Relaxed crystal structures

NiGeSi2P4 (I-4), relaxed in HSE06:
{"group": "I-4", "cell": {"a": 5.21, "c": 10.424}, "sites": [["Ni", "2a", 0, 0, 0], ["Si", "2c", 0, 0.5, 0.25], ["Si", "2b", 0, 0, 0.5], ["Ge", "2d", 0, 0.5, 0.75], ["P", "8g", 0.2477, 0.2347, 0.8839]]}

Na2CaGeO4 (I-4), relaxed in HSE06:
{"group": "I-4", "cell": {"a": 5.145, "c": 9.158}, "sites": [["Ge", "2a", 0, 0, 0], ["Na", "2c", 0, 0.5, 0.25], ["Na", "2b", 0, 0, 0.5], ["Ca", "2d", 0, 0.5, 0.75], ["O", "8g", 0.1933, 0.2058, 0.8906]]}

NaLiBaGeO4 (I-4), relaxed in HSE06:
{"group": "I-4", "cell": {"a": 5.547, "c": 7.147}, "sites": [["Ge", "2a", 0, 0, 0], ["Na", "2c", 0, 0.5, 0.25], ["Ba", "2b", 0, 0, 0.5], ["Li", "2d", 0, 0.5, 0.75], ["O", "8g", 0.1611, 0.2056, 0.8587]]}

KNaMgGeO4 (I-4), relaxed in HSE06:
{"group": "I-4", "cell": {"a": 5.466, "c": 7.597}, "sites": [["Ge", "2a", 0, 0, 0], ["Na", "2c", 0, 0.5, 0.25], ["K", "2b", 0, 0, 0.5], ["Mg", "2d", 0, 0.5, 0.75], ["O", "8g", 0.1509, 0.2174, 0.8683]]}

NaLiSrGeO4 (I-4), relaxed in HSE06:
{"group": "I-4", "cell": {"a": 5.439, "c": 6.84}, "sites": [["Ge", "2a", 0, 0, 0], ["Na", "2c", 0, 0.5, 0.25], ["Sr", "2b", 0, 0, 0.5], ["Li", "2d", 0, 0.5, 0.75], ["O", "8g", 0.1692, 0.2103, 0.8572]]}

KLiBaGeO4 (I-4), relaxed in HSE06:
{"group": "I-4", "cell": {"a": 5.737, "c": 7.174}, "sites": [["Ge", "2a", 0, 0, 0], ["K", "2c", 0, 0.5, 0.25], ["Ba", "2b", 0, 0, 0.5], ["Li", "2d", 0, 0.5, 0.75], ["O", "8g", 0.1352, 0.2196, 0.8654]]}

Na2MgGeO4 (C2221), relaxed in HSE06:
{"group": "C222_1", "cell": {"a": 7.819, "b": 7.89, "c": 7.12}, "sites": [["Ge", "4a", 0.3128, 0, 0], ["Mg", "4b", 0, 0.19, 0.25], ["Na", "4a", 0.6974, 0, 0], ["Na", "4b", 0, 0.8029, 0.25], ["O", "8c", 0.1877, 0.0301, 0.2017], ["O", "8c", 0.4492, 0.1756, 0.971]]}
